Relaxed structures from a DFT study of one Ne atom in amorphous silicon oxycarbide with 9% C and no H (modelled as Si42C10O64)

They can include metastable forms, forms that only their symmetry keeps from distorting, and reference structures, such as a clean host or a free molecule. Many lattices were held, and may come from another functional. Learned potentials proposed many of the starting structures, and made any amorphous part.

A cell of the film with one added Ne (10 C, 1 Ne, 64 O and 42 Si atoms), relaxed in r2SCAN+rVV10:
117
Lattice="11.7218 -0.2661 -0.0354 -0.2665 11.6506 -0.3247 -0.0356 -0.3248 11.7668" pbc="T T T"
Si 9.347 10.248 -0.113
O 9.821 6.558 0.36
O 7.287 6.342 0.943
Si 1.514 8.666 0.966
Si 8.969 3.237 1.123
Ne 3.116 4.602 1.129
O 10.19 2.166 1.182
O 1.461 10.22 1.389
Si 1.719 0.16 1.549
Si 6.447 1.573 1.506
O 2.942 8.048 1.512
O 9.252 10.095 1.504
Si 8.808 6.285 1.628
O 0.254 7.969 1.709
O 7.626 2.615 1.753
O 6.926 0.137 2.058
O 0.388 0.866 2.127
O 2.932 0.847 2.304
Si 11.169 1.831 2.402
O 5.18 2.037 2.39
C 9.213 4.604 2.427
O 0.121 3.553 2.823
C 9.248 7.554 2.902
Si 8.683 9.423 2.879
Si 11.125 7.448 3.034
O 7.049 9.673 3.011
Si 3.32 8.026 3.094
Si 6.251 11.094 3.145
Si 4.163 1.13 3.277
O 4.628 11.337 3.26
Si 10.884 4.467 3.419
O 11.545 5.939 3.533
O 10.144 1.385 3.57
O 4.793 8.453 3.623
O 2.963 6.59 3.747
O 2.416 9.149 3.755
O 6.846 7.051 3.909
O 9.241 10.298 4.139
Si 8.487 4.008 4.178
O -0.139 8.803 4.17
O 1.126 11.224 4.283
O 7.624 2.641 4.358
Si 8.376 6.861 4.446
O 3.718 1.995 4.585
Si 1.175 9.629 4.595
O 7.015 0.168 4.84
Si 5.715 7.806 4.79
C 10.175 3.773 4.996
Si 10.447 1.986 5.056
O 0.294 1.877 5.333
O 2.826 4.534 5.262
Si 3.124 6.13 5.308
O 5.336 3.936 5.351
Si 7.586 1.504 5.535
C 8.016 5.297 5.489
O 8.987 7.944 5.474
Si 3.845 3.292 5.557
Si 9.395 10.92 5.634
Si 0.758 0.414 5.82
C 4.854 6.629 5.897
O 6.537 8.744 5.885
O 10.975 10.877 5.988
Si 6.095 5.195 6.088
C 9.273 1.07 6.156
O 1.45 9.466 6.169
O 2.054 6.932 6.276
Si 9.564 4.551 6.572
Si 8.023 8.594 6.589
O 6.673 2.094 6.75
O 8.595 10.083 6.8
O 1.724 0.611 7.08
O 3.532 2.884 7.095
Si 2.026 8.341 7.147
O 10.858 5.262 7.366
O 3.596 8.652 7.516
Si 4.59 7.374 7.595
O 8.222 7.487 7.774
Si 9.68 1.658 7.863
C 6.255 4.877 7.928
Si 7.035 3.156 7.951
C 8.891 3.382 7.961
O 1.342 4.09 8.034
O 11.316 1.577 8.059
Si 2.68 3.242 8.439
O 3.773 6.225 8.433
Si 0.973 1.018 8.456
O 5.941 7.56 8.494
O 1.117 8.418 8.477
Si 0.145 5.017 8.617
Si 7.203 6.449 8.552
O 0.433 11.325 8.996
O 9.068 0.765 9.085
Si 4.757 5.148 9.144
O 2.062 1.955 9.204
O 6.46 2.415 9.288
O 1.003 6.099 9.448
O 3.767 3.906 9.459
Si 9.203 4.053 9.706
O 10.839 4.183 9.735
Si 0.617 7.617 9.79
O 10.722 7.366 9.902
C 8.183 5.776 10.014
O 5.39 5.866 10.499
Si 9.455 1.001 10.667
Si 9.383 7.032 10.747
O 11.079 0.942 10.793
Si 6.861 2.501 10.845
Si 0.289 -0.117 10.87
C 8.708 2.72 11.008
O 1.357 8.133 11.134
O 8.723 8.515 11.051
O 10.876 10.051 11.165
Si 6.774 5.418 11.262
O 8.876 -0.339 11.457
O 6.35 3.874 11.536
O 1.643 0.119 11.72
O 6.179 1.267 11.66

A cell of the film with one added Ne (10 C, 1 Ne, 64 O and 42 Si atoms), relaxed in r2SCAN+rVV10:
117
Lattice="11.7218 -0.2661 -0.0354 -0.2665 11.6506 -0.3247 -0.0356 -0.3248 11.7668" pbc="T T T"
Si 9.349 10.248 -0.112
O 9.824 6.558 0.359
Ne 1.071 5.276 0.485
O 7.289 6.343 0.942
Si 1.514 8.666 0.965
Si 8.972 3.236 1.123
O 10.195 2.167 1.182
O 1.467 10.221 1.384
Si 1.721 0.161 1.549
Si 6.449 1.571 1.506
O 2.939 8.044 1.513
O 9.254 10.095 1.504
Si 8.81 6.284 1.628
O 0.25 7.98 1.711
O 7.63 2.612 1.753
O 6.927 0.134 2.057
O 0.39 0.863 2.129
O 2.934 0.847 2.304
Si 11.17 1.829 2.404
O 5.183 2.035 2.391
C 9.214 4.604 2.426
O 0.121 3.549 2.829
C 9.248 7.553 2.903
Si 8.684 9.422 2.88
Si 11.125 7.448 3.035
O 7.05 9.672 3.012
Si 3.317 8.026 3.094
Si 6.252 11.093 3.145
Si 4.165 1.13 3.278
O 4.629 11.336 3.262
Si 10.884 4.466 3.419
O 11.547 5.938 3.529
O 10.143 1.382 3.57
O 4.791 8.452 3.622
O 2.959 6.592 3.751
O 2.416 9.152 3.752
O 6.845 7.051 3.908
O 9.242 10.297 4.139
Si 8.487 4.008 4.177
O -0.138 8.799 4.177
O 1.122 11.223 4.283
O 7.624 2.641 4.358
Si 8.375 6.861 4.445
O 3.72 1.994 4.585
Si 1.175 9.629 4.596
O 7.016 0.167 4.839
Si 5.714 7.805 4.79
C 10.174 3.772 4.995
Si 10.446 1.986 5.055
O 0.292 1.877 5.334
O 2.826 4.534 5.264
Si 3.122 6.131 5.31
O 5.336 3.936 5.35
Si 7.586 1.503 5.535
C 8.015 5.296 5.488
O 8.986 7.945 5.473
Si 3.846 3.293 5.557
Si 9.395 10.919 5.635
Si 0.756 0.414 5.82
C 4.854 6.629 5.898
O 6.536 8.744 5.884
O 10.974 10.877 5.991
Si 6.095 5.195 6.088
C 9.273 1.07 6.156
O 1.454 9.469 6.169
O 2.055 6.933 6.28
Si 9.562 4.55 6.571
Si 8.023 8.594 6.589
O 6.673 2.094 6.75
O 8.594 10.083 6.8
O 1.724 0.612 7.079
O 3.533 2.883 7.095
Si 2.028 8.344 7.149
O 10.857 5.263 7.362
O 3.598 8.654 7.517
Si 4.592 7.375 7.596
O 8.223 7.486 7.773
Si 9.681 1.658 7.862
C 6.256 4.878 7.928
Si 7.036 3.157 7.951
C 8.892 3.382 7.96
O 1.342 4.09 8.03
O 11.316 1.578 8.059
Si 2.68 3.243 8.438
O 3.775 6.227 8.434
Si 0.973 1.019 8.456
O 5.943 7.561 8.495
O 1.119 8.425 8.479
Si 0.145 5.018 8.611
Si 7.204 6.45 8.552
O 0.434 11.326 8.996
O 9.068 0.765 9.085
Si 4.758 5.149 9.144
O 2.061 1.957 9.204
O 6.461 2.415 9.288
O 1.005 6.102 9.436
O 3.766 3.908 9.458
Si 9.205 4.053 9.705
O 10.841 4.186 9.732
Si 0.618 7.619 9.788
O 10.724 7.366 9.901
C 8.185 5.776 10.014
O 5.392 5.865 10.498
Si 9.457 1.001 10.666
Si 9.385 7.032 10.747
O 11.081 0.944 10.793
Si 6.864 2.501 10.846
Si 0.291 -0.116 10.871
C 8.711 2.72 11.008
O 1.357 8.129 11.135
O 8.726 8.515 11.052
O 10.878 10.052 11.166
Si 6.776 5.418 11.261
O 8.879 -0.339 11.457
O 6.354 3.874 11.536
O 1.645 0.124 11.72
O 6.182 1.267 11.66

A cell of the film with one added Ne (10 C, 1 Ne, 64 O and 42 Si atoms), relaxed in r2SCAN+rVV10:
117
Lattice="11.7218 -0.2661 -0.0354 -0.2665 11.6506 -0.3247 -0.0356 -0.3248 11.7668" pbc="T T T"
Si 9.347 10.248 -0.108
O 9.822 6.558 0.365
O 7.287 6.345 0.947
Si 1.513 8.667 0.971
Si 8.972 3.236 1.127
O 10.198 2.171 1.184
O 1.453 10.22 1.397
Si 6.448 1.569 1.512
O 2.943 8.054 1.518
O 9.253 10.096 1.508
Si 1.72 0.16 1.555
Si 8.808 6.286 1.633
O 0.257 7.965 1.714
O 7.633 2.605 1.759
O 6.923 0.13 2.06
O 0.394 0.872 2.136
O 2.938 0.842 2.306
Si 11.172 1.836 2.409
O 5.184 2.035 2.4
C 9.211 4.605 2.432
O 0.122 3.557 2.832
C 9.249 7.555 2.908
Si 8.684 9.423 2.884
Si 11.126 7.449 3.039
O 7.05 9.671 3.018
Si 3.321 8.031 3.099
Si 6.251 11.092 3.151
Si 4.165 1.128 3.284
O 4.629 11.335 3.271
Si 10.883 4.469 3.427
O 11.543 5.941 3.544
O 10.143 1.388 3.573
O 4.796 8.454 3.626
O 2.961 6.595 3.752
O 2.422 9.156 3.762
O 6.848 7.052 3.914
O 9.242 10.298 4.143
Si 8.486 4.009 4.184
O -0.135 8.806 4.173
O 1.128 11.227 4.287
O 7.624 2.642 4.363
Si 8.378 6.861 4.451
O 3.718 1.994 4.59
Si 1.178 9.633 4.6
O 7.017 0.168 4.844
Si 5.717 7.807 4.795
C 10.173 3.774 5.002
Si 10.446 1.988 5.06
O 0.293 1.879 5.337
O 2.827 4.536 5.264
Si 3.123 6.133 5.311
O 5.336 3.936 5.355
Si 7.586 1.504 5.539
C 8.015 5.297 5.495
O 8.989 7.944 5.479
Si 3.845 3.294 5.56
Si 9.396 10.92 5.639
Si 0.758 0.417 5.824
C 4.854 6.63 5.901
O 6.539 8.745 5.889
O 10.976 10.879 5.993
Si 6.095 5.196 6.093
C 9.273 1.071 6.16
O 1.451 9.469 6.174
O 2.055 6.934 6.28
Si 9.563 4.551 6.578
Si 8.025 8.595 6.594
O 6.673 2.094 6.755
O 8.598 10.083 6.805
O 1.724 0.614 7.083
O 3.531 2.886 7.098
Si 2.026 8.343 7.152
O 10.858 5.263 7.371
O 3.596 8.652 7.521
Si 4.591 7.374 7.6
O 8.223 7.488 7.78
Ne 4.638 0.068 7.88
Si 9.681 1.658 7.867
C 6.256 4.878 7.932
Si 7.035 3.157 7.957
C 8.892 3.382 7.966
O 1.342 4.09 8.04
O 11.316 1.577 8.065
Si 2.681 3.243 8.443
O 3.774 6.225 8.438
Si 0.973 1.019 8.46
O 5.942 7.561 8.498
O 1.117 8.418 8.482
Si 0.145 5.018 8.623
Si 7.204 6.45 8.556
O 0.435 11.325 9
O 9.067 0.765 9.088
Si 4.758 5.148 9.147
O 2.064 1.955 9.208
O 6.459 2.416 9.294
O 3.768 3.906 9.462
O 1.003 6.1 9.453
Si 9.204 4.053 9.711
O 10.839 4.183 9.741
Si 0.618 7.618 9.795
O 10.723 7.367 9.908
C 8.184 5.776 10.019
O 5.392 5.865 10.502
Si 9.455 1.001 10.67
O 11.079 0.94 10.796
Si 9.383 7.032 10.752
Si 0.29 -0.118 10.874
Si 6.862 2.502 10.851
C 8.709 2.719 11.013
O 1.358 8.135 11.139
O 8.723 8.515 11.056
O 10.875 10.051 11.169
Si 6.776 5.419 11.267
O 8.876 -0.339 11.462
O 6.355 3.875 11.543
O 1.643 0.118 11.726
O 6.179 1.268 11.665

A cell of the film with one added Ne (10 C, 1 Ne, 64 O and 42 Si atoms), relaxed in r2SCAN+rVV10:
117
Lattice="11.7218 -0.2661 -0.0354 -0.2665 11.6506 -0.3247 -0.0356 -0.3248 11.7668" pbc="T T T"
Si 9.349 10.267 -0.121
O 9.824 6.575 0.349
O 7.291 6.364 0.929
Si 1.514 8.681 0.954
Si 8.961 3.258 1.117
O 10.168 2.171 1.182
O 1.449 10.233 1.382
Si 1.714 0.173 1.543
Si 6.443 1.595 1.497
O 2.942 8.068 1.503
O 9.258 10.114 1.495
Si 8.81 6.305 1.618
O 7.607 2.656 1.745
O 0.258 7.975 1.694
O 6.937 0.166 2.053
O 0.382 0.882 2.113
O 2.926 0.853 2.306
Si 11.159 1.843 2.394
O 5.169 2.049 2.375
C 9.212 4.624 2.418
Ne 5.084 5.041 2.427
O 0.112 3.566 2.808
C 9.253 7.573 2.892
Si 8.688 9.441 2.87
Si 11.13 7.462 3.022
O 7.054 9.693 2.998
Si 3.319 8.051 3.085
Si 6.258 11.115 3.136
Si 4.161 1.142 3.271
O 4.635 11.353 3.251
Si 10.881 4.483 3.409
O 11.545 5.953 3.525
O 10.145 1.394 3.57
O 4.799 8.461 3.605
O 2.94 6.625 3.747
O 2.433 9.191 3.742
O 6.854 7.07 3.896
O 9.244 10.314 4.132
Si 8.486 4.027 4.17
O -0.125 8.82 4.152
O 7.625 2.658 4.349
O 1.123 11.247 4.275
Si 8.383 6.879 4.436
O 3.721 2.01 4.578
Si 1.183 9.652 4.581
O 7.02 0.184 4.834
Si 5.72 7.82 4.776
C 10.174 3.79 4.987
Si 10.448 2.004 5.051
O 2.831 4.553 5.245
O 0.296 1.899 5.331
O 5.339 3.951 5.344
Si 3.12 6.151 5.299
Si 7.589 1.521 5.528
Si 3.847 3.31 5.547
C 8.017 5.315 5.481
O 8.994 7.962 5.464
Si 9.396 10.938 5.627
Si 0.758 0.434 5.815
C 4.855 6.646 5.883
O 6.541 8.759 5.871
O 10.976 10.897 5.984
Si 6.096 5.213 6.079
C 9.275 1.089 6.151
O 1.453 9.483 6.155
O 2.055 6.947 6.277
Si 9.564 4.568 6.563
Si 8.027 8.611 6.577
O 6.674 2.111 6.742
O 8.595 10.1 6.79
O 1.726 0.629 7.074
O 3.531 2.904 7.085
Si 2.028 8.361 7.138
O 10.859 5.281 7.355
O 3.599 8.672 7.503
Si 4.593 7.394 7.582
O 8.226 7.504 7.763
Si 9.682 1.676 7.857
Si 7.037 3.175 7.942
C 6.257 4.897 7.919
C 8.893 3.4 7.953
O 1.343 4.11 8.024
O 11.318 1.597 8.054
Si 0.975 1.039 8.449
Si 2.682 3.264 8.429
O 3.777 6.247 8.421
Si 7.206 6.468 8.54
O 5.945 7.58 8.479
O 1.12 8.443 8.468
Si 0.146 5.038 8.606
O 0.435 11.347 8.99
O 9.072 0.784 9.081
Si 4.76 5.17 9.133
O 2.064 1.977 9.196
O 6.462 2.431 9.278
O 3.769 3.929 9.448
O 1.005 6.121 9.434
Si 9.205 4.073 9.697
O 10.84 4.205 9.726
Si 0.62 7.639 9.779
O 10.725 7.387 9.893
C 8.186 5.796 10.003
O 5.393 5.891 10.487
Si 9.458 1.021 10.663
Si 9.385 7.051 10.737
O 11.082 0.964 10.792
Si 6.863 2.521 10.835
Si 0.292 -0.097 10.864
C 8.709 2.74 11.001
O 8.725 8.533 11.043
O 1.362 8.152 11.123
Si 6.777 5.44 11.249
O 10.877 10.07 11.155
O 8.877 -0.322 11.448
O 6.35 3.896 11.518
O 6.181 1.287 11.65
O 1.647 0.135 11.714

A cell of the film with one added Ne (10 C, 1 Ne, 64 O and 42 Si atoms), relaxed in r2SCAN+rVV10:
117
Lattice="11.7218 -0.2661 -0.0354 -0.2665 11.6506 -0.3247 -0.0356 -0.3248 11.7668" pbc="T T T"
Si 9.341 10.232 -0.102
Ne 5.769 8.993 0.218
O 9.816 6.542 0.37
O 7.282 6.327 0.953
Si 1.509 8.651 0.974
Si 8.963 3.221 1.134
O 10.183 2.149 1.193
O 1.45 10.203 1.401
Si 6.442 1.555 1.516
O 2.938 8.036 1.521
O 9.247 10.079 1.514
Si 1.713 0.143 1.561
Si 8.803 6.27 1.638
O 0.251 7.949 1.715
O 7.62 2.598 1.764
O 6.922 0.118 2.066
O 0.383 0.851 2.138
O 2.927 0.827 2.316
Si 11.162 1.815 2.413
O 5.175 2.018 2.401
C 9.207 4.589 2.438
O 0.114 3.537 2.834
C 9.245 7.539 2.912
Si 8.679 9.407 2.89
Si 11.122 7.432 3.041
O 7.046 9.656 3.025
Si 3.316 8.014 3.102
Si 6.247 11.077 3.155
Si 4.158 1.111 3.288
O 4.624 11.319 3.272
Si 10.878 4.452 3.43
O 11.54 5.923 3.544
O 10.138 1.368 3.582
O 4.792 8.435 3.627
O 2.956 6.578 3.757
O 2.418 9.14 3.765
O 6.844 7.034 3.918
O 9.238 10.281 4.149
Si 8.481 3.993 4.189
O -0.139 8.789 4.174
O 1.122 11.211 4.293
O 7.619 2.626 4.369
Si 8.374 6.845 4.456
O 3.715 1.978 4.595
Si 1.174 9.616 4.603
O 7.011 0.153 4.849
Si 5.712 7.79 4.798
C 10.169 3.758 5.006
Si 10.441 1.971 5.067
O 0.289 1.862 5.345
O 2.823 4.519 5.269
Si 3.119 6.116 5.316
O 5.332 3.92 5.361
Si 7.581 1.488 5.545
C 8.011 5.281 5.5
O 8.985 7.928 5.484
Si 3.841 3.277 5.566
Si 9.39 10.904 5.644
Si 0.753 0.4 5.83
C 4.85 6.615 5.905
O 6.535 8.729 5.892
O 10.97 10.863 5.999
Si 6.091 5.181 6.098
C 9.268 1.055 6.167
O 1.445 9.451 6.177
O 2.05 6.917 6.286
Si 9.558 4.536 6.583
Si 8.02 8.579 6.599
O 6.667 2.078 6.762
O 8.591 10.067 6.81
O 1.719 0.596 7.09
O 3.526 2.869 7.104
Si 2.021 8.326 7.156
O 10.853 5.248 7.376
O 3.59 8.637 7.525
Si 4.586 7.36 7.604
O 8.216 7.472 7.785
Si 9.675 1.642 7.873
C 6.25 4.864 7.938
Si 7.03 3.142 7.962
C 8.886 3.367 7.971
O 1.336 4.075 8.043
O 11.311 1.562 8.07
Si 2.675 3.228 8.447
O 3.769 6.211 8.441
Si 0.968 1.004 8.466
O 5.935 7.547 8.505
O 1.111 8.403 8.485
Si 0.14 5.003 8.627
Si 7.198 6.435 8.563
O 0.429 11.31 9.007
O 9.062 0.75 9.096
O 2.057 1.942 9.214
Si 4.753 5.134 9.152
O 6.454 2.401 9.299
O 3.762 3.892 9.466
O 0.998 6.084 9.457
Si 9.198 4.038 9.716
O 10.834 4.169 9.745
Si 0.613 7.603 9.799
O 10.718 7.351 9.912
C 8.178 5.762 10.025
O 5.385 5.85 10.508
Si 9.45 0.986 10.678
O 11.074 0.927 10.805
Si 9.378 7.016 10.757
Si 0.284 -0.132 10.882
Si 6.857 2.486 10.856
C 8.703 2.705 11.019
O 1.354 8.12 11.142
O 8.719 8.499 11.061
O 10.87 10.036 11.175
Si 6.769 5.404 11.272
O 8.871 -0.355 11.467
O 6.347 3.859 11.547
O 1.638 0.103 11.732
O 6.175 1.252 11.669
